Relaxed surfaces of Nb4O5 (P42/nmc)

Miller indices refer to the conventional cell with roughly a = 6.7 Å, c = 4.8 Å. A slab's termination, or an adsorbate's site, needn't be the most stable one. Unless it was free, the lattice is the bulk crystal's, which may come from another functional.

A (201) slab (48 Nb and 60 O atoms), relaxed in r2SCAN:
108
Lattice="13.3143 0 0 6.6523 11.7122 0 0 0 22.0287" pbc="T T F"
O 3.208 5.123 7.41
O 6.796 5.126 7.401
O 9.865 5.123 7.41
O 13.454 5.126 7.401
O 8.326 8.131 7.664
O 14.983 8.131 7.664
O 6.905 10.83 7.721
O 9.745 10.832 7.721
O 13.562 10.83 7.721
O 16.402 10.832 7.721
Nb 5.002 6.102 7.969
Nb 11.659 6.102 7.969
Nb 6.438 8.902 8.217
Nb 10.219 8.905 8.217
Nb 13.095 8.902 8.217
Nb 16.876 8.905 8.217
Nb 1.673 0.511 8.357
Nb 8.33 0.511 8.357
Nb 11.654 11.523 8.364
Nb 18.311 11.523 8.364
Nb 2.999 3.43 8.505
Nb 6.999 3.431 8.504
Nb 9.656 3.43 8.505
Nb 13.656 3.431 8.504
Nb 8.328 6.072 8.499
Nb 14.985 6.072 8.499
O 3.566 1.399 8.668
O 6.436 1.399 8.664
O 10.223 1.399 8.668
O 13.093 1.399 8.664
O 5.003 4.172 9.011
O 11.66 4.172 9.011
O 6.43 6.971 9.158
O 10.225 6.972 9.156
O 13.087 6.971 9.158
O 16.882 6.972 9.156
O 1.672 0.274 10.199
O 8.329 0.274 10.199
O 6.895 9.232 10.153
O 9.758 9.23 10.153
O 13.552 9.232 10.153
O 16.416 9.23 10.153
Nb 11.654 10.125 10.541
Nb 18.312 10.125 10.541
O 3.132 3.088 10.584
O 6.87 3.087 10.584
O 9.789 3.088 10.584
O 13.527 3.087 10.584
Nb 8.328 4.561 10.826
Nb 14.985 4.561 10.826
Nb 3.717 1.154 10.909
Nb 6.286 1.155 10.91
Nb 10.374 1.154 10.909
Nb 12.943 1.155 10.91
Nb 7.043 7.314 11.119
Nb 9.612 7.315 11.119
Nb 13.7 7.314 11.119
Nb 16.269 7.315 11.119
Nb 5.001 3.908 11.203
Nb 11.659 3.908 11.203
O 3.54 5.381 11.445
O 6.459 5.382 11.445
O 10.197 5.381 11.445
O 13.116 5.382 11.445
Nb 8.327 10.057 11.488
Nb 14.984 10.057 11.488
O 5 8.196 11.83
O 11.657 8.196 11.83
O 6.429 10.949 11.876
O 13.086 10.949 11.876
O 10.223 10.952 11.876
O 16.88 10.952 11.876
O 3.104 1.497 12.873
O 6.899 1.498 12.87
O 9.761 1.497 12.873
O 13.556 1.498 12.87
O 8.326 4.297 13.017
O 14.983 4.297 13.017
O 6.893 7.07 13.365
O 9.763 7.07 13.361
O 13.55 7.07 13.365
O 16.421 7.07 13.361
Nb 5.001 2.397 13.53
Nb 11.658 2.397 13.53
Nb 3.673 5.04 13.523
Nb 6.33 5.038 13.524
Nb 10.33 5.04 13.523
Nb 12.987 5.038 13.524
Nb 4.999 7.958 13.671
Nb 11.656 7.958 13.671
Nb 8.328 8.658 13.665
Nb 14.985 8.658 13.665
Nb 6.886 11.279 13.812
Nb 9.762 11.276 13.812
Nb 13.544 11.279 13.812
Nb 16.419 11.276 13.812
Nb 1.67 2.367 14.06
Nb 8.327 2.367 14.06
O 10.237 9.349 14.307
O 16.894 9.349 14.307
O 6.419 9.351 14.308
O 13.076 9.351 14.308
O 5.003 0.338 14.365
O 11.66 0.338 14.365
O 3.464 3.347 14.619
O 6.533 3.343 14.628
O 10.121 3.347 14.619
O 13.19 3.343 14.628

A (201) slab with CO added as an adsorbate (1 C, 48 Nb and 61 O atoms), relaxed in r2SCAN with the first 60 atoms held:
110
Lattice="13.3143 0 0 6.6523 11.7122 0 0 0 22.0287" pbc="T T F"
O 3.208 5.123 6.16
O 6.796 5.126 6.151
O 9.865 5.123 6.16
O 13.454 5.126 6.151
O 8.326 8.131 6.414
O 14.983 8.131 6.414
O 6.905 10.83 6.471
O 9.745 10.832 6.471
O 13.562 10.83 6.471
O 16.402 10.832 6.471
Nb 5.002 6.102 6.719
Nb 11.659 6.102 6.719
Nb 6.438 8.902 6.967
Nb 10.219 8.905 6.967
Nb 13.095 8.902 6.967
Nb 16.876 8.905 6.967
Nb 1.673 0.511 7.107
Nb 8.33 0.511 7.107
Nb 11.654 11.523 7.114
Nb 18.311 11.523 7.114
Nb 8.328 6.072 7.249
Nb 14.985 6.072 7.249
Nb 2.999 3.43 7.255
Nb 6.999 3.431 7.254
Nb 9.656 3.43 7.255
Nb 13.656 3.431 7.254
O 3.566 1.399 7.418
O 6.436 1.399 7.414
O 10.223 1.399 7.418
O 13.093 1.399 7.414
O 5.003 4.172 7.761
O 11.66 4.172 7.761
O 6.43 6.971 7.908
O 10.225 6.972 7.906
O 13.087 6.971 7.908
O 16.882 6.972 7.906
O 1.672 0.274 8.949
O 8.329 0.274 8.949
O 6.895 9.232 8.903
O 9.758 9.23 8.903
O 13.552 9.232 8.903
O 16.416 9.23 8.903
O 3.132 3.088 9.334
O 6.87 3.087 9.334
O 9.789 3.088 9.334
O 13.527 3.087 9.334
Nb 11.654 10.125 9.291
Nb 18.312 10.125 9.291
Nb 8.328 4.561 9.576
Nb 14.985 4.561 9.576
Nb 3.717 1.154 9.659
Nb 6.286 1.155 9.66
Nb 10.374 1.154 9.659
Nb 12.943 1.155 9.66
Nb 7.043 7.314 9.869
Nb 9.612 7.315 9.869
Nb 13.7 7.314 9.869
Nb 16.269 7.315 9.869
Nb 5.001 3.908 9.953
Nb 11.659 3.908 9.953
O 3.541 5.38 10.193
O 6.459 5.383 10.196
O 10.198 5.383 10.194
O 13.114 5.38 10.192
Nb 8.326 10.058 10.235
Nb 14.984 10.061 10.252
O 4.998 8.206 10.582
O 11.659 8.203 10.581
O 6.432 10.952 10.621
O 10.219 10.953 10.62
O 13.064 10.961 10.648
O 16.901 10.962 10.65
O 3.102 1.505 11.617
O 6.935 1.513 11.613
O 9.728 1.514 11.613
O 13.562 1.505 11.614
O 8.332 4.27 11.761
O 14.983 4.287 11.768
O 6.886 7.08 12.118
O 9.771 7.079 12.111
O 13.553 7.053 12.105
O 16.419 7.057 12.111
Nb 5.006 2.398 12.277
Nb 11.657 2.398 12.28
Nb 3.677 5.037 12.273
Nb 10.326 5.049 12.27
Nb 12.984 5.031 12.271
Nb 6.334 5.051 12.271
Nb 4.984 7.979 12.423
Nb 11.674 7.975 12.423
Nb 14.985 8.606 12.365
Nb 8.328 8.662 12.412
Nb 6.895 11.286 12.553
Nb 9.764 11.282 12.553
Nb 13.586 11.323 12.629
Nb 16.386 11.326 12.633
Nb 1.672 2.364 12.809
Nb 8.33 2.375 12.87
O 10.245 9.361 13.048
O 4.998 0.355 13.073
O 11.66 0.359 13.071
O 13.114 9.343 13.054
O 16.856 9.347 13.054
O 6.413 9.365 13.051
O 3.471 3.343 13.366
O 10.106 3.349 13.377
O 13.188 3.339 13.375
O 6.557 3.351 13.377
C 8.333 0.774 14.01
O 14.986 11.265 14.452

A (201) slab with CO added as an adsorbate (1 C, 48 Nb and 61 O atoms, net moment 2 μB), relaxed in r2SCAN with the first 60 atoms held:
110
Lattice="13.3143 0 0 6.6523 11.7122 0 0 0 22.0287" pbc="T T F"
O 3.208 5.123 6.16
O 6.796 5.126 6.151
O 9.865 5.123 6.16
O 13.454 5.126 6.151
O 8.326 8.131 6.414
O 14.983 8.131 6.414
O 6.905 10.83 6.471
O 9.745 10.832 6.471
O 13.562 10.83 6.471
O 16.402 10.832 6.471
Nb 5.002 6.102 6.719
Nb 11.659 6.102 6.719
Nb 6.438 8.902 6.967
Nb 10.219 8.905 6.967
Nb 13.095 8.902 6.967
Nb 16.876 8.905 6.967
Nb 1.673 0.511 7.107
Nb 8.33 0.511 7.107
Nb 11.654 11.523 7.114
Nb 18.311 11.523 7.114
Nb 8.328 6.072 7.249
Nb 14.985 6.072 7.249
Nb 2.999 3.43 7.255
Nb 6.999 3.431 7.254
Nb 9.656 3.43 7.255
Nb 13.656 3.431 7.254
O 3.566 1.399 7.418
O 6.436 1.399 7.414
O 10.223 1.399 7.418
O 13.093 1.399 7.414
O 5.003 4.172 7.761
O 11.66 4.172 7.761
O 6.43 6.971 7.908
O 10.225 6.972 7.906
O 13.087 6.971 7.908
O 16.882 6.972 7.906
O 1.672 0.274 8.949
O 8.329 0.274 8.949
O 6.895 9.232 8.903
O 9.758 9.23 8.903
O 13.552 9.232 8.903
O 16.416 9.23 8.903
O 3.132 3.088 9.334
O 6.87 3.087 9.334
O 9.789 3.088 9.334
O 13.527 3.087 9.334
Nb 11.654 10.125 9.291
Nb 18.312 10.125 9.291
Nb 8.328 4.561 9.576
Nb 14.985 4.561 9.576
Nb 3.717 1.154 9.659
Nb 6.286 1.155 9.66
Nb 10.374 1.154 9.659
Nb 12.943 1.155 9.66
Nb 7.043 7.314 9.869
Nb 9.612 7.315 9.869
Nb 13.7 7.314 9.869
Nb 16.269 7.315 9.869
Nb 5.001 3.908 9.953
Nb 11.659 3.908 9.953
O 3.541 5.382 10.189
O 6.46 5.381 10.195
O 10.196 5.381 10.192
O 13.116 5.382 10.188
Nb 8.326 10.056 10.236
Nb 14.983 10.088 10.233
O 4.998 8.193 10.572
O 11.658 8.193 10.572
O 6.43 10.95 10.622
O 10.22 10.951 10.62
O 13.059 10.956 10.639
O 16.906 10.957 10.639
O 3.098 1.501 11.614
O 6.933 1.501 11.611
O 9.727 1.501 11.609
O 13.564 1.502 11.611
O 8.332 4.268 11.76
O 14.983 4.288 11.766
O 6.887 7.075 12.113
O 9.769 7.074 12.105
O 13.553 7.054 12.106
O 16.419 7.054 12.101
Nb 5.008 2.382 12.282
Nb 11.654 2.378 12.283
Nb 3.678 5.029 12.27
Nb 6.334 5.043 12.269
Nb 10.325 5.041 12.269
Nb 12.98 5.029 12.27
Nb 4.984 7.97 12.418
Nb 11.672 7.969 12.419
Nb 14.984 8.612 12.375
Nb 8.328 8.659 12.412
Nb 6.882 11.283 12.557
Nb 9.775 11.28 12.557
Nb 13.614 11.293 12.614
Nb 16.352 11.294 12.614
Nb 1.671 2.365 12.807
Nb 8.331 2.352 12.856
O 6.408 9.358 13.045
O 10.248 9.355 13.044
O 4.987 0.356 13.078
O 11.672 0.36 13.073
O 13.11 9.333 13.055
O 16.86 9.332 13.052
O 3.473 3.336 13.363
O 6.548 3.342 13.371
O 10.114 3.341 13.371
O 13.181 3.333 13.371
C 8.333 0.769 14.023
O 14.985 11.323 14.568

A (201) slab (48 Nb and 60 O atoms), relaxed in HSE06+D4 with the first 60 atoms held:
108
Lattice="13.3143 0 0 6.6523 11.7122 0 0 0 22.0287" pbc="T T F"
O 3.208 5.123 6.16
O 6.796 5.126 6.151
O 9.865 5.123 6.16
O 13.454 5.126 6.151
O 8.326 8.131 6.414
O 14.983 8.131 6.414
O 6.905 10.83 6.471
O 9.745 10.832 6.471
O 13.562 10.83 6.471
O 16.402 10.832 6.471
Nb 5.002 6.102 6.719
Nb 11.659 6.102 6.719
Nb 6.438 8.902 6.967
Nb 10.219 8.905 6.967
Nb 13.095 8.902 6.967
Nb 16.876 8.905 6.967
Nb 1.673 0.511 7.107
Nb 8.33 0.511 7.107
Nb 11.654 11.523 7.114
Nb 18.311 11.523 7.114
Nb 8.328 6.072 7.249
Nb 14.985 6.072 7.249
Nb 2.999 3.43 7.255
Nb 6.999 3.431 7.254
Nb 9.656 3.43 7.255
Nb 13.656 3.431 7.254
O 3.566 1.399 7.418
O 6.436 1.399 7.414
O 10.223 1.399 7.418
O 13.093 1.399 7.414
O 5.003 4.172 7.761
O 11.66 4.172 7.761
O 6.43 6.971 7.908
O 10.225 6.972 7.906
O 13.087 6.971 7.908
O 16.882 6.972 7.906
O 1.672 0.274 8.949
O 8.329 0.274 8.949
O 6.895 9.232 8.903
O 9.758 9.23 8.903
O 13.552 9.232 8.903
O 16.416 9.23 8.903
O 3.132 3.088 9.334
O 6.87 3.087 9.334
O 9.789 3.088 9.334
O 13.527 3.087 9.334
Nb 11.654 10.125 9.291
Nb 18.312 10.125 9.291
Nb 8.328 4.561 9.576
Nb 14.985 4.561 9.576
Nb 3.717 1.154 9.659
Nb 6.286 1.155 9.66
Nb 10.374 1.154 9.659
Nb 12.943 1.155 9.66
Nb 7.043 7.314 9.869
Nb 9.612 7.315 9.869
Nb 13.7 7.314 9.869
Nb 16.269 7.315 9.869
Nb 5.001 3.908 9.953
Nb 11.659 3.908 9.953
O 3.536 5.379 10.174
O 6.464 5.379 10.173
O 10.193 5.379 10.174
O 13.121 5.379 10.173
Nb 8.328 10.055 10.215
Nb 14.985 10.055 10.215
O 5 8.209 10.565
O 11.657 8.209 10.565
O 6.436 10.947 10.6
O 10.217 10.95 10.599
O 13.093 10.947 10.6
O 16.875 10.95 10.599
O 3.112 1.478 11.606
O 6.89 1.48 11.603
O 9.769 1.478 11.606
O 13.548 1.48 11.603
O 8.329 4.348 11.753
O 14.986 4.348 11.753
O 6.878 7.078 12.083
O 9.778 7.077 12.08
O 13.535 7.078 12.083
O 16.435 7.077 12.08
Nb 5 2.387 12.241
Nb 11.657 2.387 12.241
Nb 3.685 5.049 12.231
Nb 6.32 5.047 12.232
Nb 10.342 5.049 12.231
Nb 12.977 5.047 12.232
Nb 4.998 7.956 12.375
Nb 11.656 7.956 12.375
Nb 8.328 8.664 12.363
Nb 14.985 8.664 12.363
Nb 6.883 11.266 12.512
Nb 9.761 11.262 12.511
Nb 13.54 11.266 12.512
Nb 16.418 11.262 12.511
Nb 1.669 2.402 12.739
Nb 8.327 2.402 12.739
O 10.237 9.348 12.996
O 16.894 9.348 12.996
O 6.418 9.352 12.994
O 13.075 9.352 12.994
O 5.004 0.32 13.066
O 11.661 0.32 13.066
O 3.484 3.36 13.3
O 6.512 3.357 13.311
O 10.141 3.36 13.3
O 13.169 3.357 13.311

A (201) slab with CO added as an adsorbate (1 C, 48 Nb and 61 O atoms, net moment 2 μB), relaxed in HSE06+D4 with the first 60 atoms held:
110
Lattice="13.3143 0 0 6.6523 11.7122 0 0 0 22.0287" pbc="T T F"
O 3.208 5.123 6.16
O 6.796 5.126 6.151
O 9.865 5.123 6.16
O 13.454 5.126 6.151
O 8.326 8.131 6.414
O 14.983 8.131 6.414
O 6.905 10.83 6.471
O 9.745 10.832 6.471
O 13.562 10.83 6.471
O 16.402 10.832 6.471
Nb 5.002 6.102 6.719
Nb 11.659 6.102 6.719
Nb 6.438 8.902 6.967
Nb 10.219 8.905 6.967
Nb 13.095 8.902 6.967
Nb 16.876 8.905 6.967
Nb 1.673 0.511 7.107
Nb 8.33 0.511 7.107
Nb 11.654 11.523 7.114
Nb 18.311 11.523 7.114
Nb 8.328 6.072 7.249
Nb 14.985 6.072 7.249
Nb 2.999 3.43 7.255
Nb 6.999 3.431 7.254
Nb 9.656 3.43 7.255
Nb 13.656 3.431 7.254
O 3.566 1.399 7.418
O 6.436 1.399 7.414
O 10.223 1.399 7.418
O 13.093 1.399 7.414
O 5.003 4.172 7.761
O 11.66 4.172 7.761
O 6.43 6.971 7.908
O 10.225 6.972 7.906
O 13.087 6.971 7.908
O 16.882 6.972 7.906
O 1.672 0.274 8.949
O 8.329 0.274 8.949
O 6.895 9.232 8.903
O 9.758 9.23 8.903
O 13.552 9.232 8.903
O 16.416 9.23 8.903
O 3.132 3.088 9.334
O 6.87 3.087 9.334
O 9.789 3.088 9.334
O 13.527 3.087 9.334
Nb 11.654 10.125 9.291
Nb 18.312 10.125 9.291
Nb 8.328 4.561 9.576
Nb 14.985 4.561 9.576
Nb 3.717 1.154 9.659
Nb 6.286 1.155 9.66
Nb 10.374 1.154 9.659
Nb 12.943 1.155 9.66
Nb 7.043 7.314 9.869
Nb 9.612 7.315 9.869
Nb 13.7 7.314 9.869
Nb 16.269 7.315 9.869
Nb 5.001 3.908 9.953
Nb 11.659 3.908 9.953
O 3.538 5.38 10.17
O 6.467 5.376 10.174
O 10.191 5.377 10.173
O 13.12 5.38 10.168
Nb 8.327 10.055 10.216
Nb 14.984 10.087 10.209
O 4.996 8.21 10.565
O 11.66 8.209 10.564
O 6.436 10.949 10.596
O 10.217 10.951 10.596
O 13.065 10.961 10.615
O 16.901 10.962 10.615
O 3.107 1.483 11.595
O 6.937 1.494 11.583
O 9.723 1.494 11.583
O 13.555 1.485 11.592
O 8.334 4.271 11.732
O 14.986 4.34 11.754
O 6.868 7.078 12.084
O 9.787 7.075 12.078
O 13.536 7.058 12.077
O 16.435 7.056 12.072
Nb 5.012 2.373 12.248
Nb 3.697 5.03 12.229
Nb 6.337 5.042 12.227
Nb 10.325 5.038 12.226
Nb 12.965 5.031 12.23
Nb 11.65 2.371 12.251
Nb 14.984 8.608 12.322
Nb 4.981 7.973 12.378
Nb 11.672 7.972 12.378
Nb 8.328 8.665 12.359
Nb 6.878 11.276 12.509
Nb 9.772 11.273 12.509
Nb 13.617 11.296 12.564
Nb 16.345 11.293 12.564
Nb 1.671 2.396 12.737
Nb 8.33 2.34 12.814
O 4.986 0.351 13.024
O 11.674 0.356 13.022
O 13.112 9.336 12.993
O 16.856 9.334 12.994
O 6.407 9.362 12.982
O 10.248 9.357 12.983
O 3.496 3.342 13.295
O 6.555 3.335 13.308
O 10.107 3.333 13.309
O 13.161 3.341 13.304
C 8.331 0.764 13.958
O 14.98 11.296 14.459
